Relaxed surfaces of InGa7Sb8 (F-43m)

Miller indices refer to the conventional cell with roughly a = 12.5 Å. A slab's termination, or an adsorbate's site, needn't be the most stable one. Unless it was free, the lattice is the bulk crystal's, which may come from another functional.

A (110) slab (21 Ga, 3 In and 24 Sb atoms), relaxed in r2SCAN+rVV10 with the first 16 atoms held:
48
Lattice="8.7095 0 0 0 12.3171 0 0 0 25.3012" pbc="T T F"
Sb 4.355 7.751 11.525
Sb 4.355 1.539 11.6
Ga 2.179 3.079 11.597
Ga 6.53 3.079 11.597
Sb 0 7.698 11.598
Ga 2.176 9.238 11.601
Ga 6.534 9.238 11.601
Sb 0 1.592 11.673
Ga 4.355 0 13.776
Sb 2.103 4.566 13.776
Sb 6.606 4.566 13.776
Ga 0 6.161 13.776
In 4.355 6.159 13.776
Sb 2.178 10.778 13.776
Sb 6.531 10.778 13.776
Ga 0 12.315 13.776
Sb 0 1.569 6.804
Sb 4.355 7.438 6.97
Sb 0 7.494 7.043
Sb 4.355 1.373 7.061
Ga 2.178 2.71 7.739
Ga 6.531 2.71 7.739
Ga 2.209 8.745 7.764
Ga 6.5 8.745 7.764
In 0 0.122 9.256
Ga 4.355 6.21 9.348
Ga 4.355 0.043 9.382
Ga 0 6.208 9.385
Sb 2.242 10.768 9.428
Sb 6.468 10.768 9.428
Sb 2.178 4.675 9.477
Sb 6.532 4.675 9.477
Sb 0 1.598 15.894
Sb 4.355 1.571 15.925
Sb 0 7.767 15.915
Ga 2.17 3.112 15.999
Ga 6.539 3.112 15.999
Sb 4.355 7.829 16.015
Ga 2.167 9.329 16.036
Ga 6.542 9.329 16.036
Ga 0 5.73 17.563
Ga 4.355 5.747 17.583
Ga 4.355 11.878 17.619
In 0 11.877 17.761
Sb 2.178 4.45 18.309
Sb 6.532 4.45 18.309
Sb 2.298 10.495 18.444
Sb 6.412 10.495 18.444

A (110) slab (21 Ga, 3 In and 24 Sb atoms), relaxed in r2SCAN+rVV10:
48
Lattice="8.7095 0 0 0 12.3171 0 0 0 27.553" pbc="T T F"
Sb 0 1.592 6.833
Sb 4.355 1.381 7.104
Ga 2.18 2.646 7.758
Ga 6.53 2.646 7.758
Sb 2.28 10.592 9.078
Sb 6.429 10.592 9.078
In 0 12.213 9.199
Ga 4.355 12.206 9.392
Sb 2.182 4.684 9.465
Sb 6.527 4.684 9.465
Ga 0 6.023 9.996
Ga 4.355 6.054 9.981
Sb 4.355 1.547 11.531
Sb 0 1.556 11.532
Ga 2.151 9.564 11.47
Ga 6.559 9.564 11.47
Sb 4.355 8.048 11.602
Ga 2.167 3.051 11.661
Ga 6.542 3.051 11.661
Sb 0 7.96 11.704
Ga 0 0.14 13.776
Ga 4.355 0.135 13.776
Sb 2.1 4.639 13.776
Sb 6.609 4.639 13.776
Ga 0 6.249 13.776
In 4.355 6.267 13.776
Sb 2.174 10.923 13.776
Sb 6.536 10.923 13.776
Sb 0 7.96 15.849
Ga 2.167 3.051 15.891
Ga 6.542 3.051 15.891
Sb 4.355 1.547 16.021
Sb 0 1.556 16.021
Sb 4.355 8.048 15.951
Ga 2.151 9.564 16.083
Ga 6.559 9.564 16.083
Ga 0 6.023 17.557
Ga 4.355 6.054 17.572
Sb 2.182 4.684 18.088
Sb 6.527 4.684 18.088
Ga 4.355 12.206 18.161
In 0 12.213 18.353
Sb 2.28 10.592 18.475
Sb 6.429 10.592 18.475
Ga 2.18 2.646 19.795
Ga 6.53 2.646 19.795
Sb 4.355 1.381 20.449
Sb 0 1.592 20.72

A (100) slab (14 Ga, 2 In and 16 Sb atoms), relaxed in r2SCAN+rVV10:
32
Lattice="8.7095 0 0 0 8.7095 0 0 0 26.6571" pbc="T T F"
Sb 0.326 2.325 8.412
Sb 8.384 6.385 8.412
Ga 6.541 2.227 8.491
Ga 2.169 6.482 8.491
Sb 4.044 2.154 8.696
Sb 4.665 6.556 8.696
In 0 0 10.096
Ga 0 4.355 10.198
Ga 4.355 0 10.329
Ga 4.355 4.355 10.282
Sb 6.556 4.347 11.785
Sb 2.153 4.363 11.785
Sb 6.51 0.016 11.851
Sb 2.199 8.693 11.851
Ga 2.152 2.192 13.31
Ga 6.547 2.203 13.347
Ga 2.163 6.507 13.347
Ga 6.557 6.518 13.31
Sb 4.338 2.155 14.806
Sb 4.371 6.554 14.806
Sb 0.008 2.201 14.872
Sb 8.701 6.508 14.872
Ga 4.355 0 16.328
Ga 0 0 16.375
Ga 0 4.355 16.459
In 4.355 4.355 16.561
Sb 6.509 0.311 17.961
Sb 2.201 8.399 17.961
Ga 2.128 2.186 18.166
Sb 6.679 4.029 18.246
Sb 2.03 4.681 18.246
Ga 6.582 6.523 18.166

A (110) slab (35 Ga, 5 In and 40 Sb atoms), relaxed in r2SCAN+rVV10 with the first 32 atoms held:
80
Lattice="8.7095 0 0 0 12.3171 0 0 0 34.0108" pbc="T T F"
Ga 4.355 0 13.776
Sb 2.103 4.566 13.776
Sb 6.606 4.566 13.776
Ga 0 6.161 13.776
In 4.355 6.159 13.776
Sb 2.178 10.778 13.776
Sb 6.531 10.778 13.776
Ga 0 12.315 13.776
Sb 0 1.592 15.88
Sb 4.355 1.539 15.953
Ga 2.179 3.079 15.956
Ga 6.53 3.079 15.956
Sb 0 7.698 15.955
Sb 4.355 7.751 16.028
Ga 2.176 9.238 15.952
Ga 6.534 9.238 15.952
In 0 0 18.131
Ga 4.355 0.002 18.131
Sb 2.177 4.619 18.131
Sb 6.533 4.619 18.131
Ga 0 6.159 18.131
Ga 4.355 6.156 18.131
Sb 2.252 10.725 18.131
Sb 6.458 10.725 18.131
Sb 4.355 7.751 20.234
Sb 4.355 1.539 20.309
Ga 2.179 3.079 20.307
Ga 6.53 3.079 20.307
Sb 0 7.698 20.308
Ga 2.176 9.238 20.31
Ga 6.534 9.238 20.31
Sb 0 1.592 20.383
Sb 0 1.609 6.758
Sb 4.355 7.379 6.96
Sb 4.355 1.376 7.06
Sb 0 7.444 7.057
Ga 2.178 2.711 7.752
Ga 6.532 2.711 7.752
Ga 2.217 8.693 7.76
Ga 6.492 8.693 7.76
In 0 0.069 9.143
Ga 4.355 0.024 9.365
Ga 0 6.175 9.408
Ga 4.355 6.178 9.351
Sb 2.247 10.739 9.401
Sb 6.463 10.739 9.401
Sb 2.178 4.645 9.522
Sb 6.531 4.645 9.522
Sb 4.355 7.764 11.493
Sb 0 1.509 11.582
Sb 4.355 1.511 11.595
Ga 2.164 3.03 11.641
Ga 6.546 3.03 11.641
Sb 0 7.697 11.601
Ga 2.163 9.251 11.607
Ga 6.547 9.251 11.607
Sb 2.105 4.548 22.503
Sb 6.605 4.548 22.503
Ga 0 6.148 22.464
In 4.355 6.164 22.501
Sb 2.176 10.767 22.502
Sb 6.533 10.767 22.502
Ga 0 12.306 22.478
Ga 4.355 12.298 22.453
Sb 4.355 1.542 24.617
Sb 0 1.571 24.61
Sb 0 7.748 24.614
Ga 2.17 3.08 24.716
Ga 6.539 3.08 24.716
Sb 4.355 7.819 24.747
Ga 2.164 9.313 24.76
Ga 6.546 9.313 24.76
Ga 0 5.71 26.263
Ga 4.355 5.725 26.295
Ga 4.355 11.858 26.327
In 0 11.857 26.479
Sb 2.177 4.431 27.018
Sb 6.533 4.431 27.018
Sb 2.298 10.479 27.166
Sb 6.411 10.479 27.166

A (100) slab with Ga8Sb12 beyond the crystal's formula (36 Ga, 4 In and 44 Sb atoms), relaxed in r2SCAN+rVV10:
84
Lattice="12.3171 0 0 0 12.3171 0 0 0 29.7375" pbc="T T F"
Sb 4.11 2.048 6.949
Sb 2.048 4.11 6.949
Sb 11.342 1.089 7.106
Sb 7.134 5.07 7.106
Sb 5.07 7.134 7.106
Sb 1.089 11.342 7.106
Ga 2.985 0.266 8.598
Ga 0.266 2.985 8.598
Ga 5.893 3.174 8.598
Ga 3.174 5.893 8.598
Ga 9.723 0.385 8.995
Ga 8.752 5.774 8.995
Ga 5.774 8.752 8.995
Ga 0.385 9.723 8.995
Sb 7.62 1.611 10.076
Sb 10.856 4.548 10.076
Sb 1.611 7.62 10.076
Sb 4.548 10.856 10.076
Sb 7.878 7.878 10.279
Sb 10.598 10.598 10.279
Sb 1.632 1.632 10.398
Sb 4.527 4.527 10.398
Ga 9.238 3.079 11.651
Ga 12.31 6.166 11.685
Ga 3.079 9.238 11.651
Ga 6.166 12.31 11.685
In 6.193 6.193 11.786
In 12.282 12.282 11.786
Ga 3.079 3.079 12.009
Ga 9.238 9.238 12.068
Sb 10.68 1.616 13.316
Sb 7.796 4.543 13.316
Sb 4.543 7.796 13.316
Sb 1.616 10.68 13.316
Sb 4.676 1.482 13.388
Sb 1.482 4.676 13.388
Sb 10.841 7.635 13.395
Sb 7.635 10.841 13.395
Ga 9.238 0.071 14.869
Ga 6.229 3.079 14.869
Ga 12.247 3.079 14.869
Ga 9.238 6.087 14.869
Ga 3.079 6.229 14.869
Ga 0.071 9.238 14.869
Ga 6.087 9.238 14.869
Ga 3.079 12.247 14.869
Sb 1.482 1.482 16.35
Sb 4.676 4.676 16.35
Sb 7.635 7.635 16.343
Sb 10.841 10.841 16.343
Sb 7.796 1.616 16.421
Sb 10.68 4.543 16.421
Sb 1.616 7.796 16.421
Sb 4.543 10.68 16.421
Ga 3.079 3.079 17.729
Ga 9.238 9.238 17.669
In 12.282 6.193 17.951
In 6.193 12.282 17.951
Ga 9.238 3.079 18.086
Ga 6.166 6.166 18.052
Ga 3.079 9.238 18.086
Ga 12.31 12.31 18.052
Sb 4.527 1.632 19.339
Sb 1.632 4.527 19.339
Sb 10.598 7.878 19.458
Sb 7.878 10.598 19.458
Sb 10.856 1.611 19.661
Sb 7.62 4.548 19.661
Sb 4.548 7.62 19.661
Sb 1.611 10.856 19.661
Ga 8.752 0.385 20.743
Ga 9.723 5.774 20.743
Ga 0.385 8.752 20.743
Ga 5.774 9.723 20.743
Ga 3.174 0.266 21.139
Ga 5.893 2.985 21.139
Ga 0.266 3.174 21.139
Ga 2.985 5.893 21.139
Sb 7.134 1.089 22.632
Sb 11.342 5.07 22.632
Sb 1.089 7.134 22.632
Sb 5.07 11.342 22.632
Sb 2.048 2.048 22.789
Sb 4.11 4.11 22.789

A (100) slab with Ga6Sb8 beyond the crystal's formula (13 Ga, 1 In and 16 Sb atoms, net moment 1.7 μB), relaxed in r2SCAN+rVV10:
30
Lattice="8.7095 0 0 0 8.7095 0 0 0 26.6618" pbc="T T F"
Ga 4.355 0 8.363
Sb 1.855 0 8.518
Sb 6.854 0 8.518
Sb 2.942 4.355 8.872
Sb 5.768 4.355 8.872
Ga 2.27 2.082 10.217
Ga 6.439 2.082 10.217
Ga 2.27 6.628 10.217
Ga 6.439 6.628 10.217
Sb 0 2.158 11.665
Sb 0 6.552 11.665
Sb 4.355 1.99 11.867
Sb 4.355 6.72 11.867
Ga 0 4.355 13.115
Ga 0 0 13.331
In 4.355 4.355 13.331
Ga 4.355 0 13.546
Sb 1.99 4.355 14.795
Sb 6.72 4.355 14.795
Sb 2.158 0 14.997
Sb 6.552 0 14.997
Ga 2.082 2.27 16.445
Ga 6.628 2.27 16.445
Ga 2.082 6.439 16.445
Ga 6.628 6.439 16.445
Sb 4.355 2.942 17.79
Sb 4.355 5.768 17.79
Sb 0 1.855 18.143
Sb 0 6.854 18.143
Ga 0 4.355 18.299

A (100) slab with Ga3In3Sb8 beyond the crystal's formula (24 Ga, 6 In and 32 Sb atoms), relaxed in r2SCAN+rVV10:
62
Lattice="12.3171 0 0 0 12.3171 0 0 0 26.6571" pbc="T T F"
In 0 0 8.333
In 6.159 6.159 8.333
Ga 6.159 0 8.5
Sb 10.425 1.915 8.574
Sb 8.073 4.267 8.574
Sb 4.244 8.05 8.574
Sb 1.892 10.402 8.574
Sb 4.391 1.768 8.686
Sb 1.037 5.122 8.695
Sb 11.28 7.196 8.695
Sb 7.926 10.55 8.686
Ga 9.271 0.081 10.214
Ga 6.239 3.113 10.214
Ga 12.227 3.195 10.202
Ga 9.353 6.068 10.202
Ga 2.964 6.249 10.202
Ga 0.091 9.122 10.202
Ga 6.078 9.204 10.214
Ga 3.046 12.236 10.214
Sb 1.477 1.534 11.689
Sb 4.624 4.682 11.689
Sb 7.693 7.635 11.689
Sb 10.84 10.783 11.689
Sb 7.779 1.621 11.8
Sb 4.538 10.697 11.8
Sb 10.652 4.494 11.888
Sb 1.665 7.824 11.888
Ga 3.111 3.047 13.149
Ga 9.206 9.27 13.149
Ga 0 0 13.329
In 6.159 0 13.329
In 0 6.159 13.329
Ga 6.159 6.159 13.329
Ga 9.206 3.047 13.509
Ga 3.111 9.27 13.509
Sb 1.665 4.494 14.769
Sb 10.652 7.824 14.769
Sb 4.538 1.621 14.857
Sb 7.779 10.697 14.857
Sb 10.84 1.534 14.968
Sb 7.693 4.682 14.968
Sb 4.624 7.635 14.968
Sb 1.477 10.783 14.968
Ga 3.046 0.081 16.443
Ga 6.078 3.113 16.443
Ga 6.239 9.204 16.443
Ga 9.271 12.236 16.443
Ga 0.091 3.195 16.455
Ga 2.964 6.068 16.455
Ga 9.353 6.249 16.455
Ga 12.227 9.122 16.455
Sb 7.926 1.768 17.971
Sb 11.28 5.122 17.962
Sb 1.037 7.196 17.962
Sb 4.391 10.55 17.971
Sb 1.892 1.915 18.083
Sb 4.244 4.267 18.083
Sb 8.073 8.05 18.083
Sb 10.425 10.402 18.083
Ga 6.159 0 18.157
In 0 0 18.324
In 6.159 6.159 18.324

A (100) slab with Ga4In2Sb8 beyond the crystal's formula (11 Ga, 3 In and 16 Sb atoms), relaxed in r2SCAN+rVV10:
30
Lattice="8.7095 0 0 0 8.7095 0 0 0 26.6571" pbc="T T F"
In 0 0 8.018
Sb 1.458 4.355 8.565
Sb 7.251 4.355 8.565
Sb 2.594 0 8.764
Sb 6.116 0 8.764
Ga 2.04 2.273 10.186
Ga 6.669 2.273 10.186
Ga 2.04 6.436 10.186
Ga 6.669 6.436 10.186
Sb 4.355 2.196 11.579
Sb 4.355 6.514 11.579
Sb 0 2.188 11.915
Sb 0 6.521 11.915
Ga 4.355 0 13.144
Ga 0 0 13.329
In 4.355 4.355 13.329
Ga 0 4.355 13.514
Sb 2.188 0 14.742
Sb 6.521 0 14.742
Sb 2.196 4.355 15.078
Sb 6.514 4.355 15.078
Ga 2.273 2.04 16.471
Ga 6.436 2.04 16.471
Ga 2.273 6.669 16.471
Ga 6.436 6.669 16.471
Sb 0 2.594 17.893
Sb 0 6.116 17.893
Sb 4.355 1.458 18.092
Sb 4.355 7.251 18.092
In 0 0 18.64

A (100) slab with Ga4In2Sb8 beyond the crystal's formula (11 Ga, 3 In and 16 Sb atoms), relaxed in r2SCAN+rVV10:
30
Lattice="8.7095 0 0 0 8.7095 0 0 0 26.6571" pbc="T T F"
In 0 0 8.114
Sb 1.456 4.355 8.64
Sb 7.254 4.355 8.64
Sb 2.619 0 8.711
Sb 6.091 0 8.711
Ga 2.063 2.229 10.196
Ga 6.647 2.229 10.196
Ga 2.063 6.48 10.196
Ga 6.647 6.48 10.196
Sb 4.355 2.183 11.604
Sb 4.355 6.527 11.604
Sb 0 2.178 11.904
Sb 0 6.531 11.904
Ga 4.355 0 13.17
Ga 0 0 13.329
In 4.355 4.355 13.329
Ga 0 4.355 13.487
Sb 2.178 0 14.754
Sb 6.531 0 14.754
Sb 2.183 4.355 15.054
Sb 6.527 4.355 15.054
Ga 2.229 2.063 16.461
Ga 6.48 2.063 16.461
Ga 2.229 6.647 16.461
Ga 6.48 6.647 16.461
Sb 0 2.619 17.946
Sb 0 6.091 17.946
Sb 4.355 1.456 18.017
Sb 4.355 7.254 18.017
In 0 0 18.543

A (100) slab with Ga8Sb8 beyond the crystal's formula (15 Ga, 1 In and 16 Sb atoms), relaxed in r2SCAN+rVV10:
32
Lattice="8.7095 0 0 0 8.7095 0 0 0 26.6618" pbc="T T F"
Ga 4.355 0 8.508
Ga 0 4.355 8.527
Sb 1.845 0 8.555
Sb 6.865 0 8.555
Sb 2.497 4.355 8.642
Sb 6.213 4.355 8.642
Ga 2.157 2.143 10.226
Ga 6.553 2.143 10.226
Ga 2.157 6.566 10.226
Ga 6.553 6.566 10.226
Sb 4.355 2.081 11.73
Sb 4.355 6.629 11.73
Sb 0 2.172 11.805
Sb 0 6.537 11.805
Ga 0 0 13.331
Ga 4.355 0 13.342
Ga 0 4.355 13.32
In 4.355 4.355 13.331
Sb 2.172 0 14.857
Sb 6.537 0 14.857
Sb 2.081 4.355 14.932
Sb 6.629 4.355 14.932
Ga 2.143 2.157 16.436
Ga 6.566 2.157 16.436
Ga 2.143 6.553 16.436
Ga 6.566 6.553 16.436
Sb 4.355 2.497 18.02
Sb 4.355 6.213 18.02
Ga 4.355 0 18.135
Sb 0 1.845 18.106
Sb 0 6.865 18.106
Ga 0 4.355 18.154

A (100) slab with Ga6In2Sb8 beyond the crystal's formula (13 Ga, 3 In and 16 Sb atoms), relaxed in r2SCAN+rVV10:
32
Lattice="8.7095 0 0 0 8.7095 0 0 0 26.6571" pbc="T T F"
In 0 0 8.27
Ga 4.355 4.355 8.544
Sb 2.633 0 8.569
Sb 6.077 0 8.569
Sb 1.862 4.355 8.652
Sb 6.848 4.355 8.652
Ga 2.182 2.128 10.222
Ga 6.528 2.128 10.222
Ga 2.182 6.582 10.222
Ga 6.528 6.582 10.222
Sb 0 2.148 11.777
Sb 4.355 2.083 11.754
Sb 0 6.561 11.777
Sb 4.355 6.627 11.754
Ga 0 0 13.329
Ga 0 4.355 13.28
In 4.355 4.355 13.329
Ga 4.355 0 13.377
Sb 2.148 0 14.88
Sb 6.561 0 14.88
Sb 2.083 4.355 14.903
Sb 6.627 4.355 14.903
Ga 2.128 2.182 16.436
Ga 6.582 2.182 16.436
Ga 2.128 6.528 16.436
Ga 6.582 6.528 16.436
Sb 4.355 1.862 18.005
Sb 4.355 6.848 18.005
Sb 0 2.633 18.088
Ga 4.355 4.355 18.113
Sb 0 6.077 18.088
In 0 0 18.387

A (100) slab with Ga14Sb16 beyond the crystal's formula (28 Ga, 2 In and 32 Sb atoms), relaxed in r2SCAN+rVV10:
62
Lattice="12.3171 0 0 0 12.3171 0 0 0 26.6618" pbc="T T F"
Ga 9.292 3.134 8.497
Ga 3.025 9.184 8.497
Ga 6.159 0 8.553
Sb 11.045 1.33 8.572
Sb 4.385 1.774 8.634
Sb 7.488 4.886 8.572
Sb 4.829 7.431 8.572
Sb 7.932 10.543 8.634
Sb 1.272 10.987 8.572
Sb 1.037 5.122 8.723
Sb 11.28 7.195 8.723
Ga 9.297 0.019 10.204
Ga 6.177 3.138 10.204
Ga 12.28 3.146 10.218
Ga 9.304 6.121 10.218
Ga 3.013 6.196 10.218
Ga 0.037 9.171 10.218
Ga 6.14 9.179 10.204
Ga 3.02 12.298 10.204
Sb 7.766 1.607 11.723
Sb 4.551 10.71 11.723
Sb 1.513 1.557 11.756
Sb 10.663 4.504 11.83
Sb 4.601 4.645 11.756
Sb 7.716 7.672 11.756
Sb 1.654 7.813 11.83
Sb 10.804 10.76 11.756
Ga 0 0 13.331
In 6.159 0 13.331
Ga 3.119 3.04 13.253
In 0 6.159 13.331
Ga 6.159 6.159 13.331
Ga 9.198 9.278 13.253
Ga 9.198 3.04 13.409
Ga 3.119 9.278 13.409
Sb 1.654 4.504 14.832
Sb 10.663 7.813 14.832
Sb 4.551 1.607 14.939
Sb 10.804 1.557 14.906
Sb 7.716 4.645 14.906
Sb 4.601 7.672 14.906
Sb 7.766 10.71 14.939
Sb 1.513 10.76 14.906
Ga 0.037 3.146 16.444
Ga 3.013 6.121 16.444
Ga 9.304 6.196 16.444
Ga 12.28 9.171 16.444
Ga 3.02 0.019 16.458
Ga 6.14 3.138 16.458
Ga 6.177 9.179 16.458
Ga 9.297 12.298 16.458
Sb 11.28 5.122 17.939
Sb 1.037 7.195 17.939
Sb 7.932 1.774 18.028
Sb 4.385 10.543 18.028
Ga 6.159 0 18.108
Sb 1.272 1.33 18.09
Sb 4.829 4.886 18.09
Sb 7.488 7.431 18.09
Sb 11.045 10.987 18.09
Ga 3.025 3.134 18.165
Ga 9.292 9.184 18.165

A (100) slab with Ga6Sb4 beyond the crystal's formula (34 Ga, 4 In and 36 Sb atoms), relaxed in r2SCAN+rVV10:
74
Lattice="12.3171 0 0 0 12.3171 0 0 0 29.7375" pbc="T T F"
Sb 10.222 2.122 7.052
Sb 8.184 4.164 7.217
Ga 4.563 7.751 8.881
Ga 9.467 0.55 8.998
Ga 11.797 2.879 8.997
Ga 6.583 3.443 9.18
Ga 8.892 5.761 9.192
Ga 0.686 9.946 9.479
Ga 2.415 11.668 9.462
Sb 4.436 4.748 9.852
Sb 7.585 7.911 9.856
Sb 1.605 1.769 10.02
Sb 10.569 10.734 10.008
Sb 1.714 7.66 10.194
Sb 4.7 10.639 10.176
Sb 7.644 1.525 10.57
Sb 10.819 4.701 10.571
In 0.007 0.012 11.643
In 6.172 6.166 11.611
Ga 3.179 3.241 11.656
Ga 9.102 9.164 11.656
Ga 0.132 6.349 11.877
Ga 3.117 9.253 11.864
Ga 5.996 12.213 11.878
Ga 9.236 3.107 12.051
Sb 4.549 1.613 13.277
Sb 1.603 4.653 13.285
Sb 10.739 7.802 13.273
Sb 7.696 10.745 13.29
Sb 4.634 7.721 13.399
Sb 1.584 10.777 13.414
Sb 10.811 1.532 13.453
Sb 7.669 4.676 13.458
Ga 3.079 0.087 14.869
Ga 0.097 3.114 14.86
Ga 6.062 3.114 14.878
Ga 3.079 6.166 14.869
Ga 9.238 6.283 14.869
Ga 6.194 9.262 14.878
Ga 12.282 9.262 14.859
Ga 9.238 12.245 14.869
Sb 7.665 1.532 16.285
Sb 10.806 4.676 16.279
Sb 1.524 7.721 16.339
Sb 4.574 10.777 16.323
Sb 10.78 10.745 16.448
Sb 1.61 1.613 16.461
Sb 4.555 4.653 16.452
Sb 7.737 7.802 16.464
Ga 9.239 3.107 17.686
Ga 6.026 6.349 17.86
Ga 3.041 9.253 17.874
Ga 0.163 12.213 17.859
In 6.152 0.012 18.094
Ga 2.98 3.241 18.082
In 12.304 6.166 18.127
Ga 9.374 9.164 18.081
Sb 10.832 1.525 19.167
Sb 7.657 4.701 19.167
Sb 4.444 7.66 19.543
Sb 1.459 10.639 19.561
Sb 4.553 1.769 19.718
Sb 7.907 10.734 19.73
Sb 1.723 4.748 19.886
Sb 10.891 7.911 19.881
Ga 5.472 9.946 20.258
Ga 3.743 11.668 20.276
Ga 9.584 5.761 20.546
Ga 11.893 3.443 20.557
Ga 9.009 0.55 20.739
Ga 6.678 2.879 20.741
Ga 1.595 7.751 20.857
Sb 10.291 4.164 22.52
Sb 8.254 2.122 22.686

A (100) slab with Ga6Sb4 beyond the crystal's formula (34 Ga, 4 In and 36 Sb atoms, net moment 1.9 μB), relaxed in r2SCAN+rVV10:
74
Lattice="12.3171 0 0 0 12.3171 0 0 0 29.7375" pbc="T T F"
Sb 10.158 2.195 6.949
Sb 8.155 4.228 7.194
Ga 4.334 7.534 8.818
Ga 9.699 0.755 9.129
Ga 11.598 2.648 9.126
Ga 6.597 3.448 9.165
Ga 8.91 5.796 9.184
Ga 0.69 9.946 9.494
Ga 2.467 11.671 9.521
Sb 7.58 7.941 9.835
Sb 4.444 4.724 9.896
Sb 1.607 1.764 10.002
Sb 10.582 10.746 10.006
Sb 1.693 7.654 10.228
Sb 4.742 10.607 10.168
Sb 7.667 1.539 10.565
Sb 10.806 4.674 10.561
In 6.189 6.206 11.606
Ga 9.111 9.159 11.64
In 12.309 0.043 11.68
Ga 3.168 3.2 11.668
Ga 0.11 6.303 11.883
Ga 3.133 9.263 11.86
Ga 6.016 12.211 11.86
Ga 9.192 3.153 12.073
Sb 4.564 1.593 13.28
Sb 1.614 4.64 13.287
Sb 10.742 7.803 13.264
Sb 7.71 10.746 13.286
Sb 4.633 7.731 13.401
Sb 1.581 10.774 13.4
Sb 10.782 1.571 13.457
Sb 7.643 4.712 13.48
Ga 3.079 0.072 14.869
Ga 0.102 3.118 14.862
Ga 6.056 3.118 14.876
Ga 3.079 6.166 14.869
Ga 9.238 6.303 14.869
Ga 6.201 9.272 14.883
Ga 12.274 9.272 14.855
Ga 9.238 12.252 14.869
Sb 7.693 1.571 16.281
Sb 10.832 4.712 16.258
Sb 1.526 7.731 16.336
Sb 4.578 10.774 16.338
Sb 1.594 1.593 16.458
Sb 4.545 4.64 16.45
Sb 7.733 7.803 16.473
Sb 10.766 10.746 16.451
Ga 9.283 3.153 17.664
Ga 6.049 6.303 17.855
Ga 3.025 9.263 17.878
Ga 0.143 12.211 17.878
In 6.167 0.043 18.058
Ga 2.991 3.2 18.07
In 12.286 6.206 18.132
Ga 9.365 9.159 18.098
Sb 10.809 1.539 19.173
Sb 7.67 4.674 19.177
Sb 4.465 7.654 19.509
Sb 1.417 10.607 19.569
Sb 4.551 1.764 19.736
Sb 7.894 10.746 19.732
Sb 1.714 4.724 19.842
Sb 10.895 7.941 19.903
Ga 5.468 9.946 20.244
Ga 3.692 11.671 20.216
Ga 8.776 0.755 20.609
Ga 6.877 2.648 20.611
Ga 11.879 3.448 20.573
Ga 9.566 5.796 20.553
Ga 1.825 7.534 20.92
Sb 10.321 4.228 22.544
Sb 8.317 2.195 22.788

A (100) slab with Ga6 beyond the crystal's formula (34 Ga, 4 In and 32 Sb atoms), relaxed in r2SCAN+rVV10:
70
Lattice="12.3171 0 0 0 12.3171 0 0 0 26.6571" pbc="T T F"
Ga 9.408 6.611 6.618
Ga 4.692 1.761 7.72
Ga 11.208 8.24 7.679
Ga 0.586 3.738 8.114
Ga 2.34 5.495 8.111
Ga 8.464 11.687 8.119
Ga 6.709 9.909 8.159
Sb 7.593 1.805 8.367
Sb 1.54 7.961 8.4
Sb 4.366 10.969 8.406
Sb 10.547 4.75 8.503
Sb 1.73 1.492 8.737
Sb 4.677 4.523 8.741
Sb 7.849 7.649 8.809
Sb 10.823 10.75 8.766
Ga 9.187 3.121 10.105
Ga 3.084 9.34 10.11
In 6.111 0.098 10.173
In 12.3 6.266 10.18
Ga 0.039 0.057 10.251
Ga 6.156 6.189 10.254
Ga 3.1 3.1 10.408
Ga 9.274 9.265 10.42
Sb 10.733 1.619 11.682
Sb 7.71 4.62 11.749
Sb 4.571 7.777 11.691
Sb 1.561 10.787 11.748
Sb 1.569 4.679 11.873
Sb 7.723 10.84 11.867
Sb 4.621 1.615 11.971
Sb 10.788 7.77 11.968
Ga 9.238 0.141 13.329
Ga 12.236 3.148 13.258
Ga 9.238 6.118 13.329
Ga 3.079 6.293 13.329
Ga 6.077 9.309 13.259
Ga 3.079 12.277 13.329
Ga 6.239 3.148 13.4
Ga 0.082 9.309 13.398
Sb 1.537 1.615 14.686
Sb 7.688 7.77 14.689
Sb 4.59 4.679 14.784
Sb 10.753 10.84 14.79
Sb 10.766 4.62 14.908
Sb 4.598 10.787 14.909
Sb 7.742 1.619 14.975
Sb 1.587 7.777 14.966
Ga 3.059 3.1 16.249
Ga 9.202 9.265 16.237
Ga 6.119 0.057 16.406
Ga 0.002 6.189 16.403
In 0.047 0.098 16.484
In 6.176 6.266 16.477
Ga 3.075 9.34 16.548
Ga 9.289 3.121 16.552
Sb 10.627 7.649 17.848
Sb 4.429 1.492 17.92
Sb 1.482 4.523 17.916
Sb 7.653 10.75 17.891
Sb 7.929 4.75 18.154
Sb 10.882 1.805 18.29
Sb 4.619 7.961 18.258
Sb 1.792 10.969 18.252
Ga 5.573 3.738 18.543
Ga 3.819 5.495 18.546
Ga 11.767 9.909 18.498
Ga 10.012 11.687 18.538
Ga 1.466 1.761 18.938
Ga 7.267 8.24 18.979
Ga 9.067 6.611 20.039
